Relaxed structures: P4/mbm Nb3B2(100) on Fm-3m LaTe(100)

2 cells of Nb3B2(100) on 2 of LaTe(100), with [001] along [001]; the film is strained by +4.4% and −1.7% in the plane and +0.0% along its normal. The learned potential PET-MAD placed the film on the substrate, for up to three pairs of terminations. DFT then relaxed up to 6 Å on each side of the interface, with the rest of the substrate held and the rest of the film rigid, and the same atoms of each slab alone.

The interface (16 B, 8 La, 24 Nb and 8 Te atoms), relaxed in r2SCAN+rVV10:
56
Lattice="4.5725 4.5725 0 -4.5725 4.5725 0 0 0 38.4" pbc="T T F"
Te -4.557 4.565 7.607
Te 0.015 4.565 7.607
La -2.271 2.28 8.019
La -2.271 6.853 8.019
La -4.565 4.566 10.94
La 0.008 4.566 10.94
Te -2.278 2.281 11.094
Te -2.278 6.853 11.094
La 2.269 2.31 14.182
Te -0.038 0.044 14.312
La -2.324 2.328 14.299
Te 0 4.577 14.305
Te -1.858 6.445 17.192
Te -2.682 2.696 17.621
La -0.452 0.465 17.774
La 0.57 4.012 18.112
Nb -2.544 4.953 19.503
Nb -0.365 7.13 19.503
B 0.254 2.033 20.23
B 2.555 4.334 20.231
Nb -2.226 2.242 20.588
Nb -0.003 4.592 20.753
Nb -4.518 4.533 21.449
Nb -2.246 6.834 21.493
B -2.131 4.385 21.899
B 0.203 6.72 21.9
Nb -0.323 2.607 22.566
Nb 1.981 4.911 22.566
B -3.069 5.359 23.242
B -0.771 7.658 23.242
Nb -2.924 2.939 23.698
Nb -0.648 5.236 23.694
Nb -0.635 0.651 24.543
Nb 1.65 2.938 24.545
B -0.777 3.074 25.005
B 1.51 5.36 25.005
Nb -2.592 4.896 25.666
Nb -0.305 7.182 25.666
B 0.171 2.133 26.293
B 2.457 4.42 26.293
Nb -2.28 2.295 26.776
Nb 0.007 4.581 26.776
Nb -4.534 4.55 27.621
Nb -2.248 6.836 27.621
B -2.124 4.426 28.134
B 0.162 6.712 28.134
Nb -0.31 2.614 28.686
Nb 1.976 4.9 28.686
B -3.102 5.404 29.384
B -0.816 7.691 29.384
Nb -2.952 2.969 29.916
Nb -0.666 5.255 29.916
Nb -0.743 0.756 30.643
Nb 1.544 3.042 30.643
B -0.765 3.065 30.856
B 1.521 5.351 30.856

The strained slab of P4/mbm Nb3B2(100) alone (16 B and 24 Nb atoms), relaxed in r2SCAN+rVV10:
40
Lattice="4.5725 4.5725 0 -4.5725 4.5725 0 0 0 25.6" pbc="T T F"
Nb -2.683 4.988 7.151
Nb -0.396 7.274 7.151
B 0.249 2.056 7.951
B 2.536 4.342 7.951
Nb -2.239 2.257 8.198
Nb 0.048 4.544 8.198
Nb -4.506 4.525 9.069
Nb -2.22 6.811 9.069
B -2.087 4.392 9.453
B 0.199 6.678 9.453
Nb -0.328 2.633 10.168
Nb 1.958 4.919 10.168
B -3.06 5.365 10.851
B -0.774 7.652 10.851
Nb -2.929 2.948 11.284
Nb -0.643 5.234 11.284
Nb -0.632 0.651 12.136
Nb 1.654 2.937 12.136
B -0.774 3.075 12.599
B 1.512 5.361 12.599
Nb -2.589 4.896 13.259
Nb -0.303 7.183 13.259
B 0.174 2.134 13.887
B 2.46 4.42 13.887
Nb -2.277 2.295 14.37
Nb 0.009 4.582 14.37
Nb -4.531 4.55 15.215
Nb -2.245 6.836 15.215
B -2.121 4.426 15.728
B 0.165 6.712 15.728
Nb -0.307 2.614 16.279
Nb 1.979 4.9 16.279
B -3.099 5.405 16.977
B -0.813 7.691 16.977
Nb -2.949 2.969 17.509
Nb -0.663 5.256 17.509
Nb -0.74 0.756 18.237
Nb 1.546 3.043 18.237
B -0.763 3.065 18.45
B 1.523 5.351 18.45

The interface (16 B, 8 La, 24 Nb and 8 Te atoms), relaxed in r2SCAN+rVV10:
56
Lattice="4.5725 4.5725 0 -4.5725 4.5725 0 0 0 38.4" pbc="T T F"
Te -4.557 4.565 7.585
Te 0.015 4.565 7.585
La -2.271 2.28 7.997
La -2.271 6.853 7.997
La -4.565 4.566 10.917
La 0.008 4.566 10.917
Te -2.278 2.281 11.072
Te -2.278 6.853 11.072
Te -0.043 4.626 14.115
La -2.322 2.332 14.197
Te -0.023 0.038 14.314
La 2.241 2.348 14.333
Te -1.951 1.978 17.286
La -0.349 4.948 17.277
Te 1.953 2.644 17.659
La -4.177 4.202 17.959
Nb -0.461 2.705 19.697
Nb 1.898 5.065 19.697
B -0.383 4.986 20.143
B -2.723 2.754 20.282
Nb -2.219 6.822 20.536
Nb -0.015 0.046 20.718
B -1.781 1.812 21.438
B 0.535 4.068 21.381
Nb -1.958 4.295 21.805
Nb 0.309 6.561 21.805
Nb 0.355 1.972 22.644
Nb 2.632 4.249 22.644
B -4.092 4.124 23.124
B -1.824 6.428 23.07
Nb -2.286 2.317 23.789
Nb 0.005 4.598 23.777
B -0.479 0.51 24.418
B 1.813 2.791 24.402
Nb -2.621 4.939 24.869
Nb -0.334 7.225 24.869
Nb -0.333 2.649 25.747
Nb 1.953 4.935 25.747
B -2.763 2.794 26.193
B -0.477 5.08 26.193
Nb 0.002 0.031 26.841
Nb 2.288 2.318 26.841
B -1.818 1.849 27.516
B 0.468 4.135 27.516
Nb -1.944 4.263 27.954
Nb 0.342 6.549 27.954
Nb 0.331 1.987 28.806
Nb 2.618 4.274 28.806
B -4.026 4.058 29.184
B -1.74 6.345 29.184
Nb -2.295 2.325 30.043
Nb -0.008 4.612 30.043
B -0.367 0.4 30.378
B 1.92 2.687 30.378
Nb -2.724 5.044 30.866
Nb -0.438 7.33 30.866

The strained slab of P4/mbm Nb3B2(100) alone (16 B and 24 Nb atoms), relaxed in r2SCAN+rVV10:
40
Lattice="4.5725 4.5725 0 -4.5725 4.5725 0 0 0 25.6" pbc="T T F"
Nb -0.384 2.706 7.254
Nb 1.902 4.992 7.254
B -2.602 2.638 7.72
B -0.316 4.924 7.72
Nb -4.503 4.539 8.066
Nb -2.217 6.825 8.066
B -1.687 1.722 8.93
B 0.599 4.009 8.93
Nb -1.949 4.271 9.299
Nb 0.337 6.557 9.299
Nb 0.377 1.945 10.152
Nb 2.663 4.231 10.152
B -4.087 4.122 10.572
B -1.801 6.409 10.572
Nb -2.264 2.3 11.263
Nb 0.022 4.586 11.263
B -0.455 0.491 11.912
B 1.831 2.777 11.912
Nb -2.6 4.923 12.362
Nb -0.314 7.209 12.362
Nb -0.312 2.633 13.24
Nb 1.974 4.919 13.24
B -2.743 2.777 13.686
B -0.457 5.063 13.686
Nb -4.55 4.588 14.334
Nb -2.264 6.874 14.334
B -1.797 1.833 15.009
B 0.489 4.119 15.009
Nb -1.924 4.246 15.447
Nb 0.362 6.532 15.447
Nb 0.352 1.971 16.299
Nb 2.638 4.257 16.299
B -4.005 4.042 16.677
B -1.719 6.328 16.677
Nb -2.274 2.309 17.536
Nb 0.012 4.596 17.536
B -0.346 0.384 17.871
B 1.94 2.67 17.871
Nb -2.703 5.028 18.359
Nb -0.417 7.314 18.359

The interface (16 B, 8 La, 24 Nb and 8 Te atoms), relaxed in r2SCAN+rVV10:
56
Lattice="4.5725 4.5725 0 -4.5725 4.5725 0 0 0 38.4" pbc="T T F"
Te -4.557 4.565 7.426
Te 0.015 4.565 7.426
La -2.271 2.28 7.838
La -2.271 6.853 7.838
La -4.565 4.566 10.758
La 0.008 4.566 10.758
Te -2.278 2.281 10.913
Te -2.278 6.853 10.913
Te -4.505 4.512 14.009
La -2.246 6.825 13.995
La -2.206 2.212 14.192
Te 0.035 4.543 14.213
Te 2.177 2.409 17.031
La -4.132 4.145 17.284
Te -1.869 1.88 17.512
La -0.151 4.734 17.742
B -2.587 4.875 19.673
B -0.286 7.176 19.673
Nb 1.906 2.683 19.907
Nb -0.415 0.43 20.009
Nb -2.678 2.694 20.583
Nb -0.441 5.03 20.768
B -0.249 2.59 21.204
B 1.999 4.838 21.205
Nb -3.07 5.37 21.881
Nb -0.782 7.659 21.881
B -1.259 3.537 22.452
B 1.053 5.848 22.452
Nb -1.124 1.14 22.967
Nb 1.155 3.434 22.982
Nb -3.38 3.397 23.801
Nb -1.099 5.688 23.808
B 1.026 1.274 24.281
B 3.315 3.563 24.281
Nb -0.784 3.086 24.931
Nb 1.502 5.373 24.931
B -2.6 4.906 25.591
B -0.314 7.192 25.591
Nb -0.454 0.468 26.022
Nb 1.832 2.755 26.022
Nb -2.741 2.757 26.909
Nb -0.455 5.043 26.909
B -0.326 2.627 27.326
B 1.961 4.914 27.326
Nb -3.059 5.362 28.029
Nb -0.773 7.649 28.029
B -1.293 3.595 28.717
B 0.993 5.881 28.717
Nb -1.163 1.178 29.092
Nb 1.124 3.464 29.092
Nb -3.434 3.45 29.963
Nb -1.148 5.736 29.963
B 0.92 1.381 30.229
B 3.207 3.667 30.229
Nb -0.681 2.978 31.03
Nb 1.605 5.265 31.03

The strained slab of P4/mbm Nb3B2(100) alone (16 B and 24 Nb atoms), relaxed in r2SCAN+rVV10:
40
Lattice="4.5725 4.5725 0 -4.5725 4.5725 0 0 0 25.6" pbc="T T F"
B -2.549 4.856 7.132
B -0.263 7.143 7.132
Nb -0.292 0.313 7.347
Nb 1.994 2.599 7.347
Nb -2.668 2.689 8.079
Nb -0.382 4.975 8.079
B -0.213 2.52 8.594
B 2.073 4.806 8.594
Nb -3.039 5.346 9.312
Nb -0.753 7.632 9.312
B -1.212 3.519 9.847
B 1.074 5.805 9.847
Nb -1.099 1.119 10.381
Nb 1.187 3.406 10.381
Nb -3.339 3.36 11.223
Nb -1.053 5.647 11.223
B 1.062 1.245 11.7
B 3.348 3.531 11.7
Nb -0.748 3.054 12.349
Nb 1.539 5.341 12.349
B -2.564 4.874 13.009
B -0.277 7.16 13.009
Nb -0.418 0.436 13.44
Nb 1.868 2.722 13.44
Nb -2.705 2.725 14.326
Nb -0.418 5.011 14.326
B -0.29 2.595 14.744
B 1.997 4.881 14.744
Nb -3.023 5.33 15.447
Nb -0.737 7.617 15.447
B -1.257 3.563 16.135
B 1.029 5.849 16.135
Nb -1.126 1.145 16.51
Nb 1.16 3.432 16.51
Nb -3.398 3.418 17.38
Nb -1.112 5.704 17.38
B 0.957 1.349 17.647
B 3.243 3.635 17.647
Nb -0.645 2.946 18.448
Nb 1.641 5.232 18.448
